Relaxed structures from a DFT study of Al(CH2CHCH2)(C2H5)2 adsorbed on Al/Ir-terminated IrAl(110)

They can include metastable forms and reference structures, such as a clean host or a free molecule. Learned potentials proposed many of the starting structures, and made any amorphous part.

A slab (Al33C7H15Ir32), relaxed in rev-vdW-DF2 with the first 32 atoms held:
87
Lattice="10.4141 0 0 -3.4714 9.8185 0 0 0 25" pbc="T T F"
Ir 0.868 1.227 6
Al 3.471 1.227 6
Ir 6.075 1.227 6
Al 8.678 1.227 6
Al 0 3.682 6
Ir 2.603 3.682 6
Al 5.207 3.682 6
Ir 7.81 3.682 6
Ir -0.868 6.136 6
Al 1.736 6.136 6
Ir 4.339 6.136 6
Al 6.943 6.136 6
Al -1.736 8.591 6
Ir 0.868 8.591 6
Al 3.471 8.591 6
Ir 6.075 8.591 6
Al 0 0 8.126
Ir 2.603 0 8.126
Al 5.207 0 8.126
Ir 7.81 0 8.126
Ir -0.868 2.455 8.126
Al 1.736 2.455 8.126
Ir 4.339 2.455 8.126
Al 6.943 2.455 8.126
Al -1.736 4.909 8.126
Ir 0.868 4.909 8.126
Al 3.471 4.909 8.126
Ir 6.075 4.909 8.126
Ir -2.603 7.364 8.126
Al 0 7.364 8.126
Ir 2.603 7.364 8.126
Al 5.207 7.364 8.126
Ir 0.859 1.234 10.204
Ir 6.076 1.225 10.193
Ir 2.558 3.712 10.221
Al 5.196 3.669 10.241
Ir 7.818 3.677 10.205
Ir 4.33 6.143 10.188
Ir 0.87 8.592 10.192
Ir 6.118 8.565 10.226
Al 3.473 1.236 10.258
Al 8.673 1.218 10.256
Al -0.003 3.685 10.323
Ir -0.869 6.128 10.256
Al 1.731 6.144 10.301
Al 6.939 6.131 10.293
Al -1.728 8.596 10.301
Al 3.484 8.605 10.258
Ir 6.018 4.855 12.248
Ir 2.641 0.037 12.279
Ir 7.833 0.007 12.27
Ir 4.343 2.457 12.266
Ir 9.537 2.456 12.337
Ir 2.632 7.418 12.271
Al 0.029 7.406 12.395
Al 5.196 7.358 12.448
Ir 7.808 7.351 12.44
Al 0.013 0.032 12.464
Al 1.756 2.442 12.473
Al 6.938 2.43 12.541
Ir 0.919 4.939 12.523
Al 3.484 4.91 12.452
Al 8.602 4.908 12.455
Al 5.235 0.038 12.554
Al -0.537 3.798 14.45
C -1.937 6.736 14.498
C 7.352 7.622 14.573
C 1.318 5.308 14.696
H 1.606 6.372 14.674
H -0.973 7.205 14.749
H 7.366 4.91 14.803
C 8.406 5.276 14.884
H 6.401 7.199 14.917
H -2.89 8.647 14.919
H 3.419 4.771 15.001
H 2.32 3.435 15.333
C 2.424 4.527 15.413
H 0.434 5.357 15.375
H 8.54 1.229 15.619
H 0.527 1.988 15.947
H -1.754 5.21 15.965
C -0.31 2.695 16.086
C 8.821 1.921 16.43
H 2.448 4.786 16.486
H 7.963 2.595 16.587
H -0.022 3.35 16.93
H 8.932 1.324 17.35

A slab (Al33C7H15Ir32), relaxed in rev-vdW-DF2 with the first 32 atoms held:
87
Lattice="10.4141 0 0 -3.4714 9.8185 0 0 0 25" pbc="T T F"
Ir 0.868 1.227 6
Al 3.471 1.227 6
Ir 6.075 1.227 6
Al 8.678 1.227 6
Al 0 3.682 6
Ir 2.603 3.682 6
Al 5.207 3.682 6
Ir 7.81 3.682 6
Ir -0.868 6.136 6
Al 1.736 6.136 6
Ir 4.339 6.136 6
Al 6.943 6.136 6
Al -1.736 8.591 6
Ir 0.868 8.591 6
Al 3.471 8.591 6
Ir 6.075 8.591 6
Al 0 0 8.126
Ir 2.603 0 8.126
Al 5.207 0 8.126
Ir 7.81 0 8.126
Ir -0.868 2.455 8.126
Al 1.736 2.455 8.126
Ir 4.339 2.455 8.126
Al 6.943 2.455 8.126
Al -1.736 4.909 8.126
Ir 0.868 4.909 8.126
Al 3.471 4.909 8.126
Ir 6.075 4.909 8.126
Ir -2.603 7.364 8.126
Al 0 7.364 8.126
Ir 2.603 7.364 8.126
Al 5.207 7.364 8.126
Ir 0.853 1.236 10.195
Al 3.458 1.215 10.245
Ir 6.107 1.206 10.226
Al 0.009 3.698 10.245
Ir 2.605 3.679 10.193
Ir 7.782 3.694 10.233
Ir -0.867 6.142 10.197
Ir 4.377 6.114 10.226
Ir 0.874 8.586 10.187
Ir 6.032 8.625 10.233
Al 8.671 1.225 10.319
Al 5.204 3.673 10.301
Al 1.738 6.13 10.255
Al 6.95 6.144 10.293
Al -1.737 8.603 10.258
Al 3.471 8.588 10.311
Ir 2.609 0.001 12.274
Ir 4.295 2.386 12.26
Ir -0.847 2.47 12.304
Ir 0.875 4.903 12.272
Ir 2.585 7.305 12.267
Ir -2.568 7.402 12.269
Al -1.698 4.914 12.44
Ir 6.091 4.912 12.434
Al 5.219 7.36 12.415
Al 1.705 9.773 12.438
Al 0.035 0.014 12.492
Al 6.897 2.453 12.459
Al 3.454 4.862 12.45
Al 0.007 7.369 12.546
Al 1.718 2.437 12.561
Ir 4.333 9.765 12.566
Al 8.573 1.777 14.456
C 6.847 4.409 14.489
C 5.671 5.222 14.567
H 7.782 4.949 14.717
H 2.588 9.313 14.668
C 3.67 9.544 14.677
H 5.872 2.52 14.824
C 6.881 2.965 14.907
H 4.755 4.752 14.941
H 5.8 6.257 14.888
H 4.037 7.457 15.11
H 7.121 0.643 15.305
H 1.259 1.415 15.414
C 4.347 8.441 15.491
H 5.445 8.5 15.455
H -2.956 9.659 15.687
H 7.126 2.939 15.993
C 0.567 0.871 16.078
C 9.607 1.544 16.136
H -0.692 2.576 16.521
H 4.043 8.496 16.552
H 8.961 1.029 16.871
H 1.048 0.816 17.069

A slab (Al33C7H15Ir32), relaxed in rev-vdW-DF2 with the first 32 atoms held:
87
Lattice="10.4141 0 0 -3.4714 9.8185 0 0 0 25" pbc="T T F"
Ir 0.868 1.227 6
Al 3.471 1.227 6
Ir 6.075 1.227 6
Al 8.678 1.227 6
Al 0 3.682 6
Ir 2.603 3.682 6
Al 5.207 3.682 6
Ir 7.81 3.682 6
Ir -0.868 6.136 6
Al 1.736 6.136 6
Ir 4.339 6.136 6
Al 6.943 6.136 6
Al -1.736 8.591 6
Ir 0.868 8.591 6
Al 3.471 8.591 6
Ir 6.075 8.591 6
Al 0 0 8.126
Ir 2.603 0 8.126
Al 5.207 0 8.126
Ir 7.81 0 8.126
Ir -0.868 2.455 8.126
Al 1.736 2.455 8.126
Ir 4.339 2.455 8.126
Al 6.943 2.455 8.126
Al -1.736 4.909 8.126
Ir 0.868 4.909 8.126
Al 3.471 4.909 8.126
Ir 6.075 4.909 8.126
Ir -2.603 7.364 8.126
Al 0 7.364 8.126
Ir 2.603 7.364 8.126
Al 5.207 7.364 8.126
Ir 0.858 1.234 10.202
Ir 6.072 1.226 10.195
Al 8.669 1.209 10.236
Ir 2.562 3.708 10.225
Ir 7.808 3.693 10.216
Ir -0.845 6.109 10.241
Ir 4.357 6.114 10.204
Ir 0.872 8.589 10.191
Ir 6.111 8.578 10.208
Al 3.466 1.229 10.256
Al 0 3.682 10.317
Al 5.201 3.674 10.281
Al 1.742 6.141 10.293
Al 6.94 6.144 10.312
Al -1.729 8.599 10.286
Al 3.489 8.593 10.263
Ir 2.629 0.025 12.278
Ir 7.823 0.027 12.272
Ir 4.321 2.425 12.268
Ir 9.516 2.433 12.305
Ir 2.619 7.407 12.269
Al 3.486 4.904 12.442
Ir 6.031 4.93 12.364
Al -0.004 7.405 12.4
Ir 7.783 7.397 12.369
Al 0.014 0.022 12.538
Al 5.223 0.014 12.542
Al 1.729 2.43 12.47
Al 6.923 2.459 12.468
Ir 0.91 4.939 12.513
Al 8.618 4.953 12.472
Al 5.192 7.403 12.474
Al -0.568 3.76 14.384
C 6.779 4.668 14.398
C -2.114 6.719 14.387
C 8.19 5.209 14.627
C 1.23 5.33 14.694
H 1.501 6.399 14.677
H 6.703 3.632 14.773
H -1.14 7.091 14.75
H 3.331 4.828 15.019
H 6.036 5.254 14.972
H 7.536 7.257 14.977
H 2.249 3.476 15.359
C 2.339 4.57 15.43
H 0.33 5.366 15.354
H 8.442 1.292 15.676
H 8.472 5.012 15.69
H 0.443 2.054 15.985
C -0.397 2.762 16.093
C 8.743 1.991 16.473
H 2.353 4.84 16.5
H 7.891 2.668 16.652
H -0.111 3.453 16.907
H 8.882 1.401 17.394

A slab (Al33C7H15Ir32), relaxed in rev-vdW-DF2 with the first 32 atoms held:
87
Lattice="10.4141 0 0 -3.4714 9.8185 0 0 0 25" pbc="T T F"
Ir 0.868 1.227 6
Al 3.471 1.227 6
Ir 6.075 1.227 6
Al 8.678 1.227 6
Al 0 3.682 6
Ir 2.603 3.682 6
Al 5.207 3.682 6
Ir 7.81 3.682 6
Ir -0.868 6.136 6
Al 1.736 6.136 6
Ir 4.339 6.136 6
Al 6.943 6.136 6
Al -1.736 8.591 6
Ir 0.868 8.591 6
Al 3.471 8.591 6
Ir 6.075 8.591 6
Al 0 0 8.126
Ir 2.603 0 8.126
Al 5.207 0 8.126
Ir 7.81 0 8.126
Ir -0.868 2.455 8.126
Al 1.736 2.455 8.126
Ir 4.339 2.455 8.126
Al 6.943 2.455 8.126
Al -1.736 4.909 8.126
Ir 0.868 4.909 8.126
Al 3.471 4.909 8.126
Ir 6.075 4.909 8.126
Ir -2.603 7.364 8.126
Al 0 7.364 8.126
Ir 2.603 7.364 8.126
Al 5.207 7.364 8.126
Ir 0.855 1.238 10.194
Ir 6.068 1.225 10.197
Al 8.665 1.212 10.24
Ir 2.558 3.711 10.233
Ir 7.787 3.705 10.23
Ir -0.836 6.114 10.226
Ir 4.374 6.109 10.227
Al -1.729 8.608 10.248
Ir 0.874 8.588 10.189
Ir 6.078 8.59 10.194
Al 3.459 1.224 10.259
Al 0 3.689 10.314
Al 5.202 3.674 10.294
Al 1.739 6.14 10.31
Al 6.95 6.143 10.302
Al 3.478 8.591 10.257
Ir 4.313 2.41 12.27
Ir 9.534 2.426 12.292
Ir -2.555 7.427 12.263
Ir 2.65 7.4 12.27
Ir -0.868 9.816 12.279
Ir 4.349 9.816 12.271
Al 6.948 2.417 12.44
Al 3.479 4.901 12.414
Ir 6.081 4.892 12.437
Al -1.749 4.953 12.446
Al 0.031 7.409 12.44
Al 1.731 2.414 12.495
Al 5.244 7.396 12.453
Al 1.735 9.811 12.547
Al 0.014 0.022 12.567
Ir 0.91 4.928 12.56
Al -0.536 3.605 14.443
C 6.816 4.332 14.492
C 5.661 5.173 14.574
H 6.612 3.269 14.711
C 0.929 5.563 14.694
H 0.807 6.661 14.697
H 4.728 4.707 14.893
C 8.189 4.768 14.924
H 8.279 5.868 14.858
H 5.804 6.191 14.952
H 3.021 5.88 15.125
H 0.057 5.293 15.332
H 2.497 4.197 15.422
C 2.196 5.253 15.492
H 9.283 0.786 15.621
H 1.05 2.099 15.805
C 0.077 2.575 16.026
H 8.284 4.526 16.006
C 9.471 1.502 16.438
H 2.051 5.49 16.562
H 8.494 1.943 16.701
H 0.26 3.266 16.87
H 9.807 0.922 17.313
